Relaxed point defects in RuBiS (Pbca)

Each is one defect in a periodic cell, named by the atoms that it adds and removes. Nearby atoms may have rearranged, and its site needn't be the most stable one. Unless it was free, the lattice is the bulk crystal's, which may come from another functional.

Bi in place of one Ru atom (Bi33Ru31S32, charge +4, atomic moments summing to 0.9 μB), loosely relaxed in r2SCAN:
96
Lattice="0 0 -12.5799 11.8571 0 -6.2899 0 -12.5231 -6.2899" pbc="T T T"
Ru 10.653 -9.236 -22.741
Bi 9.675 -11.698 -21.992
S 6.753 -11.658 -20.559
S 11.041 -8.517 -20.533
Ru 7.096 -9.505 -19.605
Ru 10.683 -6.389 -19.606
Bi 4.067 -11.68 -18.923
Bi 9.723 -10.168 -18.892
Bi 8.045 -7.046 -18.889
Bi 9.733 -3.95 -18.89
Bi 1.233 -12.42 -18.173
Ru 4.782 -9.256 -18.121
S 6.759 -10.245 -17.399
S 11.053 -7.114 -17.419
S 6.736 -3.992 -17.4
S 10.589 -1.009 -17.394
S 5.127 -7.12 -17.172
S 0.798 -9.945 -17.143
Ru 7.099 -12.405 -16.455
Ru 10.674 -9.256 -16.47
Ru 7.091 -6.142 -16.458
Ru 10.706 -3.045 -16.416
Bi 9.726 -11.709 -15.769
Bi 3.809 -10.167 -15.69
Bi 8.055 -8.595 -15.737
Bi 2.138 -7.035 -15.706
Bi 9.7 -5.508 -15.74
Bi 3.82 -3.941 -15.704
Bi 8.032 -2.363 -15.715
Ru 1.162 -9.482 -14.978
Ru 4.773 -6.394 -14.978
Ru 4.77 -0.132 -15.01
S 6.736 -11.625 -14.277
S 11.057 -8.515 -14.265
S 6.746 -5.403 -14.255
S 11.034 -2.282 -14.217
S 0.792 -5.436 -14.061
S 0.783 -11.649 -14.023
S 5.133 -8.527 -14.033
S 5.145 -2.284 -14.049
Ru 7.099 -9.511 -13.322
Ru 10.689 -6.368 -13.309
Ru 7.103 -3.262 -13.302
Ru 10.674 -0.115 -13.316
Bi 9.73 -10.168 -12.601
Bi 2.152 -8.59 -12.569
Bi 8.054 -7.052 -12.589
Bi 9.723 -3.926 -12.573
Bi 2.236 -2.61 -12.625
Bi 8.055 -0.797 -12.584
Bi 3.809 -11.725 -12.544
Bi 3.849 -5.524 -12.54
Ru 1.168 -12.396 -11.851
Ru 1.177 -6.157 -11.856
Ru 4.772 -9.274 -11.84
Ru 4.79 -3.019 -11.816
S 6.735 -10.253 -11.114
S 11.034 -7.087 -11.111
S 6.757 -4.001 -11.104
S 11.061 -0.847 -11.112
S 0.79 -10.214 -10.96
S 5.14 -7.147 -10.868
S 0.811 -4.04 -10.894
S 5.137 -0.876 -10.876
Ru 7.084 -12.39 -10.168
Ru 7.097 -6.138 -10.16
Ru 10.69 -3.008 -10.148
Bi 3.788 -10.173 -9.434
Bi 8.03 -8.591 -9.449
Bi 2.148 -7.018 -9.438
Bi 9.72 -5.465 -9.443
Bi 3.822 -3.92 -9.399
Bi 8.073 -2.342 -9.445
Bi 2.198 -0.848 -9.183
Ru 1.154 -9.454 -8.788
Ru 4.765 -6.373 -8.685
Ru 1.117 -3.266 -8.706
Ru 4.767 -0.114 -8.676
S 0.659 -11.627 -8.148
S 6.741 -5.389 -7.965
S 11.082 -2.29 -7.957
S 5.127 -8.524 -7.756
S 0.81 -5.412 -7.737
S 5.142 -2.269 -7.739
Ru 7.115 -3.242 -7.016
Ru 10.732 -0.123 -6.986
Bi 2.178 -8.551 -6.355
Bi 3.815 -5.469 -6.258
Bi 8.009 -0.762 -6.311
Bi 2.115 -2.359 -6.231
Ru 1.171 -6.133 -5.554
Ru 4.764 -3.013 -5.55
S 0.785 -4.007 -4.598
S 5.125 -0.866 -4.625
Bi 2.151 -0.826 -3.166
Ru 1.181 -3.278 -2.42

Bi in place of one S atom (Bi33Ru32S31, charge +1), loosely relaxed in r2SCAN:
96
Lattice="0 0 -12.5799 11.8571 0 -6.2899 0 -12.5231 -6.2899" pbc="T T T"
Ru 10.659 -9.283 -22.781
Bi 9.721 -11.756 -22.042
S 6.729 -11.641 -20.581
S 11.031 -8.491 -20.594
Ru 7.096 -9.512 -19.63
Ru 10.662 -6.373 -19.609
Bi 3.807 -11.732 -18.867
Bi 9.71 -10.192 -18.875
Bi 8.048 -7.05 -18.908
Bi 9.718 -3.91 -18.894
Ru 1.186 -12.423 -18.192
Ru 4.762 -9.271 -18.15
S 6.728 -10.257 -17.419
S 11.044 -7.127 -17.415
S 6.738 -3.99 -17.421
S 11.066 -0.864 -17.426
S 0.779 -10.236 -17.269
S 5.123 -7.123 -17.199
Ru 7.091 -12.405 -16.465
Ru 10.673 -9.278 -16.465
Ru 7.099 -6.143 -16.481
Ru 10.684 -3.026 -16.455
Bi 9.72 -11.749 -15.753
Bi 8.054 -8.609 -15.764
Bi 9.723 -5.484 -15.752
Bi 8.054 -2.348 -15.752
Bi 3.788 -10.143 -15.734
Bi 2.201 -6.901 -15.703
Bi 3.823 -3.895 -15.712
Ru 1.15 -9.308 -15.166
Ru 4.779 -6.362 -14.99
Ru 4.761 -0.124 -14.993
S 6.739 -11.657 -14.271
S 11.052 -8.531 -14.267
S 6.75 -5.394 -14.281
S 11.024 -2.281 -14.254
Bi 0.849 -11.644 -14.11
S 5.117 -8.527 -14.059
S 0.772 -5.388 -14.017
S 5.125 -2.255 -14.038
Ru 7.087 -9.51 -13.338
Ru 10.681 -6.375 -13.321
Ru 7.076 -3.25 -13.326
Ru 10.529 -0.183 -13.26
Bi 3.805 -11.752 -12.558
Bi 9.714 -10.192 -12.628
Bi 2.112 -8.592 -12.59
Bi 8.048 -7.054 -12.616
Bi 3.804 -5.479 -12.561
Bi 9.712 -3.924 -12.609
Bi 2.125 -2.376 -12.588
Bi 7.99 -0.803 -12.598
Ru 4.744 -9.283 -11.861
Ru 1.156 -6.146 -11.852
Ru 4.746 -3.018 -11.85
Ru 1.177 -12.455 -11.684
S 6.721 -10.259 -11.14
S 11.043 -7.112 -11.132
S 6.726 -4.002 -11.126
S 11.023 -0.877 -11.089
S 0.796 -10.264 -10.874
S 5.113 -7.134 -10.908
S 0.79 -4.004 -10.898
S 5.136 -0.866 -10.912
Ru 7.089 -12.408 -10.19
Ru 7.09 -6.154 -10.187
Ru 10.661 -3.04 -10.164
Bi 2.25 -0.909 -9.575
Bi 8.045 -8.617 -9.477
Bi 9.711 -5.483 -9.46
Bi 8.05 -2.354 -9.467
Bi 3.79 -10.177 -9.426
Bi 2.123 -7.05 -9.431
Bi 3.797 -3.933 -9.416
Ru 1.168 -9.493 -8.71
Ru 4.759 -6.384 -8.713
Ru 1.16 -3.271 -8.706
Ru 4.776 -0.119 -8.721
S 6.735 -5.398 -7.99
S 11.045 -2.281 -7.985
S 0.792 -11.655 -7.774
S 5.115 -8.532 -7.769
S 0.8 -5.402 -7.76
S 5.118 -2.258 -7.763
Ru 7.086 -3.244 -7.043
Ru 10.679 -0.124 -7.046
Bi 2.14 -8.591 -6.3
Bi 3.803 -5.466 -6.286
Bi 2.099 -2.348 -6.259
Bi 8.052 -0.792 -6.323
Ru 1.173 -6.146 -5.572
Ru 4.755 -3.006 -5.558
S 0.774 -3.996 -4.623
S 5.127 -0.874 -4.605
Bi 2.155 -0.807 -3.075
Ru 1.164 -3.286 -2.418

Bi in place of one S atom (Bi33Ru32S31, charge -1), loosely relaxed in r2SCAN:
96
Lattice="0 0 -12.5799 11.8571 0 -6.2899 0 -12.5231 -6.2899" pbc="T T T"
Ru 10.667 -9.257 -22.785
Bi 9.72 -11.742 -22.039
S 6.726 -11.659 -20.564
S 11.059 -8.503 -20.585
Ru 7.097 -9.507 -19.629
Ru 10.668 -6.38 -19.618
Bi 3.803 -11.723 -18.862
Bi 9.711 -10.204 -18.891
Bi 8.05 -7.055 -18.909
Bi 9.724 -3.917 -18.898
Ru 1.18 -12.402 -18.17
Ru 4.759 -9.267 -18.152
S 6.729 -10.252 -17.42
S 11.047 -7.129 -17.42
S 6.734 -3.988 -17.416
S 11.065 -0.85 -17.413
S 0.798 -10.213 -17.237
S 5.122 -7.116 -17.203
Ru 7.089 -12.405 -16.465
Ru 10.674 -9.29 -16.472
Ru 7.108 -6.145 -16.479
Ru 10.679 -3.025 -16.462
Bi 9.721 -11.75 -15.754
Bi 8.058 -8.609 -15.764
Bi 9.728 -5.48 -15.759
Bi 3.799 -10.148 -15.725
Bi 2.162 -6.953 -15.745
Bi 3.796 -3.902 -15.714
Bi 8.058 -2.346 -15.75
Ru 1.209 -9.326 -15.103
Ru 4.773 -6.353 -15.004
Ru 4.756 -0.116 -14.992
S 6.735 -11.659 -14.268
S 11.051 -8.537 -14.275
S 6.748 -5.405 -14.277
S 11.038 -2.297 -14.256
Bi 0.816 -11.629 -14.129
S 5.125 -8.519 -14.062
S 5.121 -2.269 -14.051
S 0.787 -5.39 -14.048
Ru 7.096 -9.509 -13.334
Ru 10.671 -6.384 -13.334
Ru 7.082 -3.257 -13.327
Ru 10.521 -0.204 -13.258
Bi 3.79 -11.752 -12.562
Bi 9.723 -10.181 -12.616
Bi 2.125 -8.588 -12.59
Bi 8.053 -7.055 -12.615
Bi 3.798 -5.477 -12.576
Bi 9.72 -3.932 -12.606
Bi 2.121 -2.351 -12.572
Bi 7.988 -0.812 -12.599
Ru 4.749 -9.281 -11.863
Ru 1.162 -6.148 -11.857
Ru 4.747 -3.026 -11.855
Ru 1.178 -12.468 -11.689
S 6.726 -10.258 -11.134
S 11.049 -7.107 -11.135
S 6.726 -3.999 -11.127
S 11.027 -0.879 -11.086
S 0.797 -10.276 -10.89
S 5.113 -7.13 -10.913
S 0.793 -4.002 -10.911
S 5.127 -0.862 -10.914
Ru 7.088 -12.41 -10.183
Ru 7.091 -6.152 -10.186
Ru 10.657 -3.034 -10.156
Bi 8.053 -8.61 -9.476
Bi 9.717 -5.484 -9.465
Bi 8.047 -2.349 -9.463
Bi 2.223 -0.908 -9.538
Bi 3.789 -10.182 -9.433
Bi 2.122 -7.049 -9.435
Bi 3.798 -3.937 -9.427
Ru 1.169 -9.493 -8.722
Ru 4.755 -6.382 -8.714
Ru 1.17 -3.289 -8.712
Ru 4.774 -0.123 -8.718
S 6.732 -5.4 -7.988
S 11.046 -2.27 -7.972
S 0.795 -11.652 -7.762
S 5.116 -8.538 -7.776
S 0.787 -5.413 -7.771
S 5.115 -2.267 -7.765
Ru 7.09 -3.244 -7.037
Ru 10.673 -0.112 -7.036
Bi 2.125 -8.589 -6.3
Bi 3.798 -5.464 -6.29
Bi 2.1 -2.349 -6.256
Bi 8.05 -0.788 -6.318
Ru 1.173 -6.122 -5.579
Ru 4.749 -3.016 -5.563
S 0.779 -3.988 -4.606
S 5.115 -0.87 -4.607
Bi 2.143 -0.8 -3.076
Ru 1.163 -3.246 -2.404

Ru in place of one Bi atom (Bi31Ru33S32, charge +1, atomic moments summing to 1.9 μB), loosely relaxed in r2SCAN:
96
Lattice="0 0 -12.5799 11.8571 0 -6.2899 0 -12.5231 -6.2899" pbc="T T T"
Ru 10.703 -9.284 -22.715
Bi 9.718 -11.734 -22.031
S 6.729 -11.657 -20.554
S 11.059 -8.541 -20.523
Ru 7.094 -9.508 -19.613
Ru 10.682 -6.386 -19.614
Bi 9.712 -10.183 -18.883
Bi 8.051 -7.045 -18.906
Bi 9.738 -3.918 -18.896
Bi 3.802 -11.737 -18.846
Ru 1.172 -12.402 -18.125
Ru 4.755 -9.271 -18.137
S 6.729 -10.251 -17.41
S 11.042 -7.152 -17.429
S 6.739 -3.981 -17.419
S 11.052 -0.849 -17.403
S 5.132 -7.115 -17.203
S 0.814 -10.249 -17.144
Ru 7.094 -12.402 -16.465
Ru 10.667 -9.264 -16.463
Ru 7.115 -6.142 -16.478
Ru 10.688 -3.016 -16.457
Bi 8.055 -2.334 -15.757
Bi 9.732 -11.731 -15.747
Bi 3.815 -10.162 -15.691
Bi 8.047 -8.605 -15.748
Bi 2.152 -7.06 -15.685
Bi 9.748 -5.47 -15.743
Bi 3.81 -3.91 -15.711
Ru 4.78 -6.371 -15.008
Ru 4.755 -0.118 -14.987
Ru 1.204 -9.476 -14.867
S 6.734 -11.651 -14.269
S 11.061 -8.536 -14.261
S 6.75 -5.391 -14.279
S 11.059 -2.264 -14.259
S 5.111 -8.513 -14.059
S 0.794 -5.431 -14.073
S 0.792 -11.666 -14.05
S 5.121 -2.27 -14.043
Ru 7.077 -9.493 -13.309
Ru 10.695 -6.385 -13.321
Ru 7.099 -3.244 -13.329
Ru 10.681 -0.107 -13.314
Bi 3.781 -11.7 -12.585
Bi 9.729 -10.176 -12.594
Bi 8.058 -7.046 -12.607
Bi 3.815 -5.534 -12.585
Bi 9.737 -3.913 -12.604
Bi 2.132 -2.352 -12.56
Bi 8.05 -0.787 -12.605
Ru 2.005 -8.759 -12.41
Ru 1.257 -6.472 -11.981
Ru 1.189 -12.373 -11.875
Ru 4.667 -9.23 -11.848
Ru 4.753 -3.024 -11.842
S 6.681 -10.231 -11.125
S 11.074 -7.117 -11.108
S 6.739 -3.986 -11.125
S 11.067 -0.838 -11.116
S 0.84 -10.119 -10.985
S 5.135 -7.107 -10.889
S 0.799 -3.976 -10.881
S 5.12 -0.87 -10.898
Ru 7.078 -12.39 -10.176
Ru 7.111 -6.14 -10.177
Ru 10.694 -3.015 -10.166
Bi 8.055 -8.604 -9.459
Bi 9.735 -5.469 -9.461
Bi 8.066 -2.338 -9.465
Bi 3.801 -10.184 -9.407
Bi 2.166 -7.088 -9.441
Bi 3.805 -3.913 -9.413
Bi 2.132 -0.783 -9.419
Ru 1.174 -9.5 -8.72
Ru 4.772 -6.368 -8.705
Ru 1.176 -3.239 -8.7
Ru 4.759 -0.111 -8.704
S 6.745 -5.384 -7.981
S 11.065 -2.273 -7.972
S 0.795 -11.666 -7.762
S 5.123 -8.525 -7.757
S 0.806 -5.41 -7.768
S 5.125 -2.257 -7.756
Ru 7.101 -3.233 -7.036
Ru 10.683 -0.116 -7.021
Bi 2.123 -8.608 -6.26
Bi 3.809 -5.466 -6.275
Bi 2.127 -2.338 -6.263
Bi 8.047 -0.775 -6.312
Ru 1.185 -6.153 -5.567
Ru 4.761 -2.998 -5.557
S 0.809 -3.989 -4.611
S 5.105 -0.847 -4.61
Bi 2.121 -0.779 -3.137
Ru 1.187 -3.25 -2.411

Ru in place of one Bi atom (Bi31Ru33S32, charge +3), loosely relaxed in r2SCAN:
96
Lattice="0 0 -12.5799 11.8571 0 -6.2899 0 -12.5231 -6.2899" pbc="T T T"
Ru 10.719 -9.273 -22.72
Bi 9.719 -11.729 -22.039
S 6.728 -11.651 -20.554
S 11.072 -8.544 -20.527
Ru 7.096 -9.511 -19.6
Ru 10.7 -6.384 -19.616
Bi 9.725 -10.181 -18.893
Bi 8.049 -7.045 -18.882
Bi 9.735 -3.914 -18.89
Bi 3.808 -11.734 -18.85
Ru 1.174 -12.389 -18.113
Ru 4.76 -9.267 -18.123
S 11.097 -7.174 -17.466
S 6.736 -10.259 -17.404
S 6.727 -3.996 -17.399
S 11.053 -0.847 -17.398
S 5.104 -7.132 -17.177
S 0.814 -10.242 -17.15
Ru 7.089 -12.408 -16.453
Ru 10.677 -9.296 -16.465
Ru 10.681 -3.009 -16.453
Ru 7.062 -6.156 -16.428
Bi 2.096 -6.986 -15.781
Bi 9.746 -5.48 -15.752
Bi 9.707 -11.752 -15.727
Bi 3.83 -10.205 -15.715
Bi 8.059 -8.623 -15.741
Bi 3.797 -3.905 -15.683
Bi 8.045 -2.347 -15.745
Ru 4.75 -0.106 -14.99
Ru 1.254 -9.453 -14.87
Ru 4.703 -6.441 -14.94
S 6.738 -11.664 -14.253
S 11.061 -8.536 -14.271
S 6.716 -5.406 -14.25
S 11.047 -2.259 -14.257
S 0.75 -5.366 -14.123
S 0.779 -11.664 -14.044
S 5.118 -8.572 -14.029
S 5.118 -2.261 -14.029
Ru 7.111 -9.511 -13.308
Ru 2.552 -8.065 -13.263
Ru 10.695 -6.384 -13.331
Ru 7.083 -3.252 -13.311
Ru 10.675 -0.104 -13.318
Bi 3.781 -11.665 -12.564
Bi 9.744 -10.174 -12.591
Bi 8.064 -7.051 -12.594
Bi 9.729 -3.916 -12.611
Bi 8.037 -0.787 -12.601
Bi 3.866 -5.461 -12.512
Bi 2.119 -2.339 -12.548
Ru 1.333 -6.514 -12.147
Ru 1.146 -12.312 -11.828
Ru 4.77 -9.228 -11.842
Ru 4.757 -2.998 -11.817
S 6.726 -10.233 -11.104
S 11.061 -7.11 -11.128
S 6.748 -3.98 -11.103
S 11.035 -0.86 -11.131
S 5.178 -7.116 -10.878
S 0.794 -3.942 -10.866
S 5.115 -0.863 -10.879
S 0.721 -10.344 -10.813
Ru 7.087 -12.39 -10.165
Ru 7.122 -6.136 -10.155
Ru 10.686 -2.999 -10.176
Bi 2.185 -7.108 -9.502
Bi 9.733 -5.458 -9.467
Bi 3.806 -10.17 -9.435
Bi 8.073 -8.6 -9.441
Bi 3.805 -3.906 -9.381
Bi 8.057 -2.34 -9.445
Bi 2.13 -0.784 -9.407
Ru 1.175 -9.526 -8.741
Ru 4.775 -6.374 -8.694
Ru 1.167 -3.226 -8.691
Ru 4.749 -0.116 -8.682
S 6.748 -5.392 -7.964
S 11.055 -2.258 -7.974
S 5.126 -8.533 -7.752
S 0.804 -5.423 -7.809
S 0.808 -11.665 -7.725
S 5.126 -2.258 -7.731
Ru 7.094 -3.246 -7.013
Ru 10.69 -0.105 -7.018
Bi 2.131 -8.611 -6.285
Bi 3.812 -5.461 -6.279
Bi 2.132 -2.324 -6.258
Bi 8.05 -0.784 -6.296
Ru 1.178 -6.132 -5.611
Ru 4.754 -3.001 -5.535
S 0.8 -3.962 -4.632
S 5.105 -0.84 -4.608
Bi 2.128 -0.772 -3.124
Ru 1.171 -3.229 -2.42

Ru in place of one Bi atom (Bi31Ru33S32, charge -1), relaxed in r2SCAN:
96
Lattice="0 0 -12.5799 11.8571 0 -6.2899 0 -12.5231 -6.2899" pbc="T T T"
Ru 10.701 -9.282 -22.726
Bi 9.731 -11.729 -22.037
S 6.736 -11.653 -20.56
S 11.08 -8.533 -20.516
Ru 7.104 -9.503 -19.612
Ru 10.669 -6.369 -19.62
Bi 3.808 -11.727 -18.854
Bi 9.739 -10.175 -18.884
Bi 8.058 -7.045 -18.901
Bi 9.737 -3.91 -18.898
Ru 1.183 -12.402 -18.137
Ru 4.764 -9.269 -18.135
S 6.741 -10.244 -17.408
S 11.062 -7.128 -17.425
S 6.737 -3.978 -17.417
S 11.063 -0.847 -17.411
S 0.82 -10.239 -17.161
S 5.131 -7.113 -17.195
Ru 7.105 -12.401 -16.469
Ru 10.689 -9.252 -16.482
Ru 7.116 -6.142 -16.473
Ru 10.69 -3.012 -16.461
Bi 9.749 -11.714 -15.76
Bi 9.753 -5.474 -15.753
Bi 8.063 -2.332 -15.761
Bi 3.809 -10.156 -15.688
Bi 8.068 -8.6 -15.75
Bi 2.145 -7.065 -15.652
Bi 3.807 -3.91 -15.71
Ru 4.777 -6.365 -15.002
Ru 4.762 -0.11 -14.994
Ru 1.191 -9.502 -14.892
S 6.737 -11.643 -14.273
S 11.076 -8.533 -14.273
S 6.75 -5.391 -14.275
S 11.069 -2.27 -14.267
S 0.796 -11.664 -14.056
S 0.8 -5.411 -14.055
S 5.126 -2.269 -14.05
S 5.107 -8.518 -14.047
Ru 7.097 -9.487 -13.313
Ru 10.699 -6.375 -13.319
Ru 7.108 -3.239 -13.33
Ru 10.685 -0.109 -13.322
Bi 3.773 -11.674 -12.591
Bi 9.741 -10.168 -12.603
Bi 8.063 -7.043 -12.606
Bi 3.796 -5.527 -12.575
Bi 9.743 -3.913 -12.609
Bi 2.135 -2.349 -12.564
Bi 8.06 -0.782 -12.61
Ru 2.01 -8.72 -12.453
Ru 1.192 -12.374 -11.878
Ru 1.21 -6.296 -11.912
Ru 4.761 -3.022 -11.851
Ru 4.692 -9.245 -11.845
S 6.694 -10.224 -11.121
S 0.908 -10.058 -11.058
S 11.077 -7.115 -11.108
S 6.741 -3.987 -11.126
S 11.076 -0.833 -11.119
S 5.128 -7.107 -10.897
S 0.798 -3.995 -10.91
S 5.127 -0.863 -10.904
Ru 7.095 -12.392 -10.18
Ru 7.112 -6.14 -10.177
Ru 10.694 -3.013 -10.174
Bi 8.064 -8.601 -9.458
Bi 2.168 -7.093 -9.474
Bi 9.735 -5.468 -9.463
Bi 8.071 -2.335 -9.468
Bi 3.797 -10.181 -9.423
Bi 3.806 -3.915 -9.42
Bi 2.135 -0.782 -9.425
Ru 1.194 -9.497 -8.717
Ru 4.77 -6.366 -8.704
Ru 1.187 -3.245 -8.711
Ru 4.762 -0.103 -8.712
S 6.746 -5.386 -7.979
S 11.068 -2.265 -7.977
S 0.8 -11.655 -7.773
S 5.127 -8.53 -7.761
S 0.822 -5.42 -7.772
S 5.126 -2.255 -7.761
Ru 7.107 -3.229 -7.038
Ru 10.686 -0.108 -7.031
Bi 2.128 -8.603 -6.269
Bi 3.808 -5.465 -6.274
Bi 2.125 -2.331 -6.271
Bi 8.053 -0.767 -6.321
Ru 1.19 -6.151 -5.554
Ru 4.761 -2.998 -5.562
S 0.812 -3.989 -4.614
S 5.111 -0.834 -4.622
Bi 2.128 -0.767 -3.145
Ru 1.189 -3.234 -2.418

Ru in place of one Bi atom (Bi31Ru33S32, charge -3), loosely relaxed in r2SCAN:
96
Lattice="0 0 -12.5799 11.8571 0 -6.2899 0 -12.5231 -6.2899" pbc="T T T"
Ru 10.7 -9.285 -22.74
Bi 9.738 -11.733 -22.042
S 6.747 -11.658 -20.551
S 11.097 -8.549 -20.52
Ru 7.112 -9.508 -19.607
Ru 10.675 -6.368 -19.62
Bi 9.751 -10.176 -18.88
Bi 8.063 -7.058 -18.876
Bi 9.735 -3.915 -18.903
Bi 3.816 -11.719 -18.847
Ru 1.199 -12.406 -18.151
Ru 4.765 -9.26 -18.114
S 6.748 -10.242 -17.399
S 11.082 -7.118 -17.426
S 6.729 -3.979 -17.408
S 11.074 -0.857 -17.419
S 0.821 -10.243 -17.187
S 5.116 -7.113 -17.165
Ru 7.121 -12.403 -16.467
Ru 10.684 -9.237 -16.478
Ru 7.093 -6.135 -16.457
Ru 10.693 -3.026 -16.47
Bi 9.757 -11.699 -15.758
Bi 9.739 -5.489 -15.759
Bi 8.07 -2.347 -15.757
Bi 3.799 -10.161 -15.699
Bi 8.006 -8.609 -15.693
Bi 2.1 -7.054 -15.704
Bi 3.796 -3.894 -15.718
Ru 1.176 -9.538 -14.955
Ru 4.701 -6.317 -14.999
Ru 4.767 -0.113 -14.976
S 6.764 -11.628 -14.27
S 11.082 -8.527 -14.287
S 6.721 -5.415 -14.262
S 11.075 -2.283 -14.275
S 0.804 -11.674 -14.078
S 0.801 -5.405 -14.067
S 5.131 -2.272 -14.04
S 4.322 -8.37 -13.815
Ru 7.261 -9.598 -13.275
Ru 10.695 -6.373 -13.331
Ru 7.109 -3.255 -13.324
Ru 10.692 -0.111 -13.332
Bi 3.798 -11.675 -12.562
Bi 9.776 -10.182 -12.607
Ru 2.258 -8.748 -12.626
Bi 8.062 -7.096 -12.604
Bi 3.78 -5.475 -12.555
Bi 9.734 -3.928 -12.615
Bi 2.137 -2.348 -12.575
Bi 8.07 -0.791 -12.606
Ru 1.199 -12.369 -11.894
Ru 1.207 -6.219 -11.911
Ru 4.767 -3.014 -11.835
Ru 4.76 -9.27 -11.747
S 6.752 -10.235 -11.099
S 0.917 -9.978 -11.131
S 11.074 -7.118 -11.121
S 6.746 -3.99 -11.118
S 11.084 -0.821 -11.125
S 5.156 -7.117 -10.883
S 0.8 -4.019 -10.931
S 5.135 -0.854 -10.894
Ru 7.117 -12.41 -10.158
Ru 7.123 -6.14 -10.166
Ru 10.689 -3.013 -10.183
Bi 8.077 -8.61 -9.452
Bi 2.178 -7.094 -9.514
Bi 9.74 -5.472 -9.466
Bi 8.077 -2.335 -9.463
Bi 3.813 -10.186 -9.407
Bi 3.817 -3.922 -9.408
Bi 2.148 -0.791 -9.437
Ru 1.206 -9.483 -8.743
Ru 4.779 -6.373 -8.692
Ru 1.196 -3.25 -8.73
Ru 4.776 -0.093 -8.7
S 6.757 -5.399 -7.965
S 11.07 -2.269 -7.985
S 0.807 -11.645 -7.789
S 0.824 -5.426 -7.799
S 5.136 -2.249 -7.756
S 5.133 -8.533 -7.743
Ru 7.114 -3.233 -7.034
Ru 10.706 -0.12 -7.036
Bi 2.129 -8.598 -6.296
Bi 3.808 -5.465 -6.272
Bi 2.126 -2.322 -6.283
Bi 8.063 -0.772 -6.32
Ru 1.182 -6.14 -5.58
Ru 4.757 -2.989 -5.564
S 0.808 -3.984 -4.634
S 5.128 -0.838 -4.603
Bi 2.129 -0.755 -3.156
Ru 1.188 -3.228 -2.434

Ru in place of one Bi atom (Bi31Ru33S32, charge +2, atomic moments summing to 1 μB), loosely relaxed in r2SCAN:
96
Lattice="0 0 -12.5799 11.8571 0 -6.2899 0 -12.5231 -6.2899" pbc="T T T"
Ru 10.702 -9.28 -22.716
Bi 9.721 -11.735 -22.029
S 6.729 -11.652 -20.557
S 11.062 -8.54 -20.525
Ru 7.094 -9.507 -19.616
Ru 10.69 -6.385 -19.615
Bi 9.714 -10.18 -18.884
Bi 8.05 -7.043 -18.906
Bi 9.744 -3.913 -18.895
Bi 3.803 -11.741 -18.845
Ru 1.168 -12.399 -18.123
Ru 4.753 -9.269 -18.135
S 6.728 -10.253 -17.413
S 11.036 -7.158 -17.436
S 6.738 -3.984 -17.422
S 11.049 -0.852 -17.405
S 5.134 -7.119 -17.201
S 0.811 -10.256 -17.138
Ru 7.092 -12.4 -16.467
Ru 10.667 -9.267 -16.461
Ru 7.115 -6.139 -16.478
Ru 10.686 -3.015 -16.456
Bi 8.051 -2.332 -15.757
Bi 9.726 -11.735 -15.746
Bi 3.816 -10.165 -15.691
Bi 8.044 -8.604 -15.749
Bi 2.153 -7.063 -15.693
Bi 9.75 -5.468 -15.739
Bi 3.811 -3.906 -15.708
Ru 4.78 -6.37 -15.009
Ru 4.756 -0.117 -14.985
Ru 1.204 -9.485 -14.868
S 6.733 -11.646 -14.272
S 11.054 -8.533 -14.261
S 6.748 -5.382 -14.284
S 11.057 -2.257 -14.26
S 5.113 -8.504 -14.06
S 0.797 -5.435 -14.08
S 0.792 -11.664 -14.045
S 5.12 -2.266 -14.038
Ru 7.074 -9.494 -13.313
Ru 10.697 -6.384 -13.321
Ru 7.1 -3.242 -13.328
Ru 10.684 -0.105 -13.312
Bi 3.79 -11.703 -12.588
Bi 9.729 -10.172 -12.593
Bi 8.057 -7.042 -12.611
Bi 3.82 -5.536 -12.587
Bi 9.739 -3.909 -12.604
Bi 2.128 -2.355 -12.553
Bi 8.05 -0.782 -12.606
Ru 2.015 -8.785 -12.414
Ru 1.276 -6.554 -12.014
Ru 1.196 -12.358 -11.871
Ru 4.658 -9.222 -11.851
Ru 4.751 -3.025 -11.837
S 6.68 -10.231 -11.131
S 11.078 -7.118 -11.111
S 6.739 -3.988 -11.13
S 11.075 -0.835 -11.118
S 0.837 -10.11 -10.974
S 5.135 -7.118 -10.878
S 0.801 -3.967 -10.869
S 5.12 -0.873 -10.894
Ru 7.079 -12.383 -10.182
Ru 7.11 -6.138 -10.185
Ru 10.697 -3.006 -10.167
Bi 8.054 -8.604 -9.457
Bi 9.739 -5.469 -9.463
Bi 8.064 -2.336 -9.464
Bi 3.798 -10.184 -9.407
Bi 2.158 -7.091 -9.441
Bi 3.803 -3.914 -9.411
Bi 2.127 -0.779 -9.419
Ru 1.167 -9.501 -8.716
Ru 4.771 -6.373 -8.706
Ru 1.173 -3.235 -8.693
Ru 4.759 -0.116 -8.698
S 6.742 -5.382 -7.988
S 11.067 -2.269 -7.973
S 0.792 -11.66 -7.754
S 5.123 -8.525 -7.752
S 0.803 -5.404 -7.765
S 5.128 -2.258 -7.753
Ru 7.101 -3.241 -7.04
Ru 10.681 -0.115 -7.02
Bi 2.117 -8.612 -6.258
Bi 3.811 -5.464 -6.275
Bi 2.128 -2.336 -6.262
Bi 8.044 -0.776 -6.314
Ru 1.188 -6.149 -5.567
Ru 4.762 -2.993 -5.552
S 0.811 -3.985 -4.61
S 5.107 -0.85 -4.605
Bi 2.12 -0.775 -3.13
Ru 1.188 -3.25 -2.409
